Relaxed surfaces of Y2Ge2O7 (Fd-3m)

Miller indices refer to the conventional cell with roughly a = 9.9 Å. A slab's termination, or an adsorbate's site, needn't be the most stable one. Unless it was free, the lattice is the bulk crystal's, which may come from another functional.

A (331) slab (20 Ge, 70 O and 20 Y atoms), relaxed in PBEsol with the first 44 atoms held:
110
Lattice="7.0057 0 0 3.5029 15.2687 0 0 0 26.5244" pbc="T T F"
O 1.751 6.377 11.273
Ge 3.503 5.625 11.451
Ge 7.006 5.625 11.451
Y 5.254 13.26 11.451
Ge 8.757 13.26 11.451
O 5.254 4.874 11.628
O 3.173 12.13 12.055
O 7.335 12.13 12.055
O 1.751 2.463 12.196
O 5.254 2.009 12.303
Y 3.503 0.804 12.587
Y 7.006 0.804 12.587
O 3.833 7.157 12.55
O 6.676 7.157 12.55
Ge 5.254 8.438 12.587
Y 8.757 8.438 12.587
O 3.833 9.719 12.624
O 6.676 9.719 12.624
O 5.254 14.867 12.871
O 8.757 14.413 12.978
O 3.173 4.746 13.119
O 7.335 4.746 13.119
O 5.254 12.002 13.546
Ge 1.751 3.616 13.723
Y 5.254 3.616 13.723
Ge 3.503 11.251 13.723
Ge 7.006 11.251 13.723
O 8.757 10.499 13.901
O 3.173 2.486 14.328
O 7.335 2.486 14.328
O 5.254 8.088 14.469
O 1.751 7.634 14.576
O 3.173 12.782 14.823
O 7.335 12.782 14.823
O 3.833 0.076 14.897
O 6.676 0.076 14.897
Y 3.503 6.429 14.86
Y 7.006 6.429 14.86
Y 5.254 14.063 14.86
Ge 8.757 14.063 14.86
O 5.254 5.223 15.144
O 1.751 4.77 15.251
O 3.833 10.371 15.391
O 6.676 10.371 15.391
O 1.751 6.063 7.662
O 5.254 6.377 7.72
O 3.231 11.536 7.893
O 7.277 11.536 7.893
Y 5.254 12.708 7.96
O 7.347 13.982 8.024
O 10.167 13.982 8.024
O 5.254 3.639 8.235
Y 3.5 4.906 8.19
Y 7.009 4.906 8.19
Ge 8.757 12.58 8.17
O 1.751 3.324 8.413
O 3.761 8.712 8.643
O 6.747 8.712 8.643
O 5.254 0.752 9.145
Y 1.751 7.633 9.086
Ge 5.254 7.654 9.07
O 5.254 14.633 9.241
Ge 7.097 15.234 9.307
Ge 10.418 15.234 9.307
O 3.827 6.477 9.826
O 6.682 6.477 9.826
O 5.254 11.785 9.865
O 8.757 12.186 9.949
Y 3.53 10.399 10.062
Y 6.979 10.399 10.062
O 3.154 1.528 10.202
O 7.355 1.528 10.202
Y 5.254 2.818 10.174
Ge 1.751 2.864 10.185
O 3.203 4.068 10.405
O 7.306 4.068 10.405
O 8.757 9.295 10.583
O 5.254 8.81 10.707
O 7.31 14.383 10.905
O 10.204 14.383 10.905
O 5.254 2.394 15.855
Y 8.757 9.429 15.915
Ge 3.515 1.558 16.026
Ge 6.994 1.558 16.026
Ge 5.254 9.39 16.036
O 1.751 0.869 16.223
O 3.738 8.123 16.649
O 6.771 8.123 16.649
O 8.757 13.622 16.656
O 5.254 13.356 16.895
Ge 1.751 4.275 16.953
O 3.167 3.153 17.104
O 7.342 3.153 17.104
Y 5.254 4.205 17.128
Y 3.495 12.055 17.22
Y 7.014 12.055 17.22
O 3.199 5.555 17.315
O 7.31 5.555 17.315
O 5.254 10.517 17.513
O 8.757 10.844 17.472
O 3.881 0.689 17.639
O 6.628 0.689 17.639
Ge 3.48 7.159 18.15
Ge 7.029 7.159 18.15
Ge 8.757 14.684 18.109
Y 5.254 14.958 18.221
O 5.254 6.744 18.706
O 1.751 7.551 18.741
O 3.242 13.775 18.803
O 7.267 13.775 18.803

A (211) slab (24 Ge, 84 O and 24 Y atoms), relaxed in PBEsol:
132
Lattice="7.0057 0 0 0 17.1605 0 0 0 27.4343" pbc="T T F"
O 3.363 14.385 7.4
O 0.753 14.804 7.424
O 5.462 6.815 7.784
Y 6.657 8.751 7.773
O 0.083 10.748 7.866
O 2.626 11.817 8.064
O 5.261 3.69 8.324
Ge 2.058 13.563 8.267
O 1.387 7.796 8.455
Y 5.08 14.084 8.508
Ge 0.446 16.175 8.48
O 5.709 16.242 8.545
O 1.806 3.663 8.564
Ge 5.302 5.399 8.751
Y 1.787 5.746 8.892
O 0.699 0.702 9.066
O 5.147 11.94 9.225
O 0.415 13.189 9.33
Ge 6.915 11.41 9.525
O 3.313 0.553 9.602
Y 3.488 2.729 9.574
Y 0.088 2.84 9.597
Ge 3.413 11.515 9.7
O 6.763 5.311 9.802
O 3.821 5.469 9.766
O 6.507 9.405 9.891
O 3.809 9.59 9.894
O 3.056 13.475 9.869
O 1.408 15.596 9.933
O 1.647 10.914 10.36
Y 1.792 8.66 10.479
O 5.335 2.09 10.635
Y 5.124 17.057 10.636
Ge 1.868 0.098 10.683
O 5.28 14.861 10.671
Ge 5.145 8.72 10.868
O 1.713 1.92 11.04
O 1.756 6.187 11.075
O 3.799 7.604 11.443
Y 0.165 14.28 11.397
O 6.556 7.544 11.496
O 6.64 11.856 11.495
O 3.776 11.812 11.607
Ge 3.504 5.726 11.727
Ge 6.988 5.719 11.731
O 0.344 3.876 11.818
O 3.175 3.856 11.762
O 0.342 16.76 11.826
Y 3.669 14.193 11.883
O 3.13 16.56 11.904
O 5.234 5.239 12.251
O 5.237 9.572 12.445
O 1.725 9.244 12.629
Y 1.672 11.427 12.632
Y 5.212 2.8 12.672
Ge 1.765 2.865 12.657
Ge 5.257 11.473 12.73
O 1.734 13.6 12.722
O 5.226 0.406 13.077
O 5.298 13.289 13.182
O 3.172 1.844 13.433
O 0.321 1.893 13.439
O 0.324 6.171 13.493
O 3.18 6.182 13.509
Ge 6.994 0.01 13.661
Y 6.97 8.515 13.655
Y 3.467 8.645 13.779
Ge 3.491 17.151 13.774
O 3.827 10.989 13.942
O 6.683 10.979 13.926
O 3.824 15.267 13.995
O 6.675 15.317 14.001
O 1.795 3.871 14.253
O 1.723 16.754 14.357
O 5.236 3.561 14.712
Ge 1.754 5.688 14.704
Y 5.175 5.734 14.802
O 5.228 7.916 14.805
Ge 5.268 14.295 14.777
Y 1.709 14.36 14.763
O 1.734 7.588 14.989
O 1.732 11.922 15.183
O 6.633 0.601 15.531
O 3.845 0.401 15.608
Y 0.166 2.967 15.551
O 3.847 13.285 15.617
Ge 0.001 11.435 15.707
Ge 3.485 11.441 15.703
O 6.678 13.305 15.672
O 0.274 5.348 15.827
O 3.137 5.304 15.939
O 3.053 9.616 15.938
Y 3.668 2.88 16.037
O 0.296 9.556 15.991
O 5.259 10.974 16.359
O 5.216 15.24 16.394
Ge 1.642 8.44 16.566
Y 1.621 0.103 16.799
O 1.778 2.299 16.764
O 1.832 15.07 16.799
Ge 5.371 17.062 16.751
Y 5.295 8.501 16.955
O 5.15 6.247 17.074
O 4.91 1.565 17.502
O 0.306 7.57 17.541
O 3.005 7.755 17.543
O 6.559 3.686 17.566
O 3.26 11.85 17.632
Ge 6.915 5.645 17.734
O 0.319 11.692 17.669
Y 3.591 14.32 17.837
O 6.816 16.607 17.833
Ge 3.412 5.751 17.909
Y 6.991 14.431 17.861
O 3.918 3.971 18.104
O 1.644 5.22 18.209
O 4.202 16.458 18.369
Y 5.29 11.414 18.542
Ge 1.799 11.762 18.684
O 2.206 0.918 18.889
Y 1.577 3.076 18.926
O 5.309 13.497 18.871
Ge 3.949 0.985 18.954
O 4.89 9.364 18.979
O 1.758 13.47 19.111
Ge 5.561 3.597 19.167
O 6.129 5.344 19.37
O 3.586 6.412 19.569
Y 3.154 8.409 19.661
O 1.959 10.345 19.65
O 4.256 2.356 20.01
O 6.866 2.776 20.034

A (331) slab (20 Ge, 70 O and 20 Y atoms), relaxed in PBEsol with the first 44 atoms held:
110
Lattice="7.0057 0 0 3.5029 15.2687 0 0 0 26.5579" pbc="T T F"
O 1.751 6.377 11.166
Ge 3.503 5.625 11.344
Ge 7.006 5.625 11.344
Y 5.254 13.26 11.344
Ge 8.757 13.26 11.344
O 5.254 4.874 11.521
O 3.173 12.13 11.949
O 7.335 12.13 11.949
O 1.751 2.463 12.089
O 5.254 2.009 12.196
O 3.833 7.157 12.443
O 6.676 7.157 12.443
Y 3.503 0.804 12.48
Y 7.006 0.804 12.48
Ge 5.254 8.438 12.48
Y 8.757 8.438 12.48
O 3.833 9.719 12.517
O 6.676 9.719 12.517
O 5.254 14.867 12.764
O 8.757 14.413 12.871
O 3.173 4.746 13.012
O 7.335 4.746 13.012
O 5.254 12.002 13.439
Ge 1.751 3.616 13.617
Y 5.254 3.616 13.617
Ge 3.503 11.251 13.617
Ge 7.006 11.251 13.617
O 8.757 10.499 13.794
O 3.173 2.486 14.221
O 7.335 2.486 14.221
O 5.254 8.088 14.362
O 1.751 7.634 14.469
O 3.173 12.782 14.716
O 7.335 12.782 14.716
O 3.833 0.076 14.79
O 6.676 0.076 14.79
Y 3.503 6.429 14.753
Y 7.006 6.429 14.753
Y 5.254 14.063 14.753
Ge 8.757 14.063 14.753
O 5.254 5.223 15.037
O 1.751 4.77 15.144
O 3.833 10.371 15.285
O 6.676 10.371 15.285
O 1.751 5.998 7.517
O 3.232 11.522 7.785
O 7.277 11.522 7.785
Y 5.254 12.697 7.847
O 7.354 13.981 7.888
O 10.16 13.981 7.888
Ge 8.757 12.561 8.047
O 5.254 3.789 8.092
Y 3.356 4.721 8.169
Y 7.153 4.721 8.169
O 1.751 3.238 8.35
O 3.796 8.678 8.505
O 6.713 8.678 8.505
Y 8.757 7.656 8.929
O 5.254 0.786 8.993
O 5.254 14.665 9.079
Ge 5.254 7.816 9.202
Ge 7.105 15.225 9.173
Ge 10.41 15.225 9.173
O 3.905 6.416 9.593
O 6.603 6.416 9.593
O 5.254 11.783 9.749
O 8.757 12.172 9.835
Y 3.501 10.458 10.008
Y 7.007 10.458 10.008
O 3.176 1.534 10.077
O 7.333 1.534 10.077
Y 5.254 2.808 10.117
Ge 1.751 2.789 10.196
O 3.18 4.055 10.299
O 7.328 4.055 10.299
O 8.757 9.271 10.414
O 5.254 8.884 10.643
O 7.311 14.375 10.758
O 10.203 14.375 10.758
O 5.254 2.361 15.676
Ge 3.513 1.59 15.942
Ge 6.996 1.59 15.942
Y 8.757 9.387 15.943
Ge 5.254 9.438 16.007
O 1.751 0.874 16.094
O 8.757 13.644 16.544
O 3.798 8.268 16.608
O 6.711 8.268 16.608
O 5.254 13.404 16.781
O 3.189 3.164 16.939
O 7.32 3.164 16.939
O 3.538 5.688 16.882
O 6.971 5.688 16.882
Y 5.254 4.19 17.001
Ge 1.751 4.295 17.036
Y 3.498 12.094 17.151
Y 7.01 12.094 17.151
O 5.254 10.635 17.427
O 8.757 10.898 17.387
O 3.881 0.697 17.531
O 6.628 0.697 17.531
Ge 3.508 7.079 17.94
Ge 7.001 7.079 17.94
Ge 8.757 14.706 18.003
O 8.757 7.793 18.123
Y 5.254 15.003 18.119
O 1.751 5.09 18.604
O 5.254 6.861 18.703
O 3.238 13.792 18.699
O 7.271 13.792 18.699

A (110) slab (12 Ge, 42 O and 12 Y atoms), relaxed in PBEsol with the first 22 atoms held:
66
Lattice="7.0057 0 0 0 9.9076 0 0 0 24.3868" pbc="T T F"
Y 0 0 11.153
Y 3.503 0 11.153
O 5.254 1.238 11.153
O 1.751 1.705 11.153
O 5.254 4.182 11.153
Ge 0 4.954 11.153
Ge 3.503 4.954 11.153
O 1.751 5.726 11.153
O 5.254 8.203 11.153
O 1.751 8.669 11.153
O 0.33 3.715 12.575
O 3.173 3.715 12.575
O 3.833 6.192 12.575
O 6.676 6.192 12.575
Ge 1.751 2.477 12.904
Y 5.254 2.477 12.904
Y 1.751 7.431 12.904
Ge 5.254 7.431 12.904
O 0.33 1.238 13.234
O 3.173 1.238 13.234
O 3.833 8.669 13.234
O 6.676 8.669 13.234
O 5.254 0.354 7.237
O 1.751 9.553 7.237
O 5.254 3.696 7.592
O 1.751 6.212 7.592
O 1.751 3.365 7.683
O 5.254 6.543 7.683
Ge 0 0 7.819
Ge 3.503 0 7.819
Y 0 4.954 7.77
Y 3.503 4.954 7.77
O 0.25 1.299 9.039
O 3.253 1.299 9.039
O 3.753 8.608 9.039
O 6.756 8.608 9.039
Ge 1.751 2.589 9.345
Ge 5.254 7.319 9.345
Y 5.254 2.619 9.412
Y 1.751 7.288 9.412
O 0.303 3.729 9.75
O 3.2 3.729 9.75
O 3.806 6.178 9.75
O 6.703 6.178 9.75
O 1.751 3.33 14.592
O 5.254 6.578 14.592
Ge 0 0 14.687
Ge 3.503 0 14.687
O 5.254 0.797 14.659
O 1.751 9.11 14.659
O 5.254 3.633 14.779
O 1.751 6.275 14.779
Y 0 4.954 14.964
Y 3.503 4.954 14.964
O 0.379 1.225 16.052
O 3.124 1.225 16.052
O 3.882 8.682 16.052
O 6.627 8.682 16.052
Ge 1.751 2.518 16.221
Ge 5.254 7.389 16.221
Y 5.254 2.283 16.4
Y 1.751 7.624 16.4
O 0.282 3.531 16.756
O 3.22 3.531 16.756
O 3.785 6.376 16.756
O 6.723 6.376 16.756

A (111) slab (8 Ge, 28 O and 8 Y atoms), relaxed in PBEsol with the first 18 atoms held:
44
Lattice="7.0057 0 0 -3.5029 6.0672 0 0 0 25.3103" pbc="T T F"
Y 1.751 1.011 10.956
Ge 5.254 1.011 10.956
Y 0 4.045 10.956
Y 3.503 4.045 10.956
O 1.751 3.034 11.671
O 3.833 0.19 11.94
O 6.676 0.19 11.94
O 5.254 2.653 11.94
O 1.751 0.631 13.37
O -0.33 4.235 13.37
O 3.833 4.235 13.37
Ge 0 0 13.816
Ge 3.503 0 13.816
Ge -1.751 3.034 13.816
Y 1.751 3.034 13.816
O -0.33 1.832 14.262
O 3.833 1.832 14.262
O 1.751 5.437 14.262
O 3.84 0.195 7.554
O 6.668 0.195 7.554
O 5.254 2.644 7.554
Y -1.751 5.056 7.867
Ge -0.074 1.98 8.113
Ge 3.577 1.98 8.113
Ge 1.751 5.141 8.113
O 1.751 1.402 8.189
O 0.339 3.849 8.189
O 3.164 3.849 8.189
O -0.309 1.844 9.931
O 3.811 1.844 9.931
O 1.751 5.412 9.931
O -1.751 5.056 9.985
O -1.751 3.419 15.621
O -3.169 5.874 15.621
O -0.334 5.874 15.621
O 1.751 3.034 15.894
Y -0.02 2.011 16.728
Y 3.523 2.011 16.728
Y 1.751 5.079 16.728
Ge -1.751 5.056 16.758
O 5.254 1.011 17.435
O 1.751 0.719 17.528
O -0.253 4.191 17.528
O 3.756 4.191 17.528
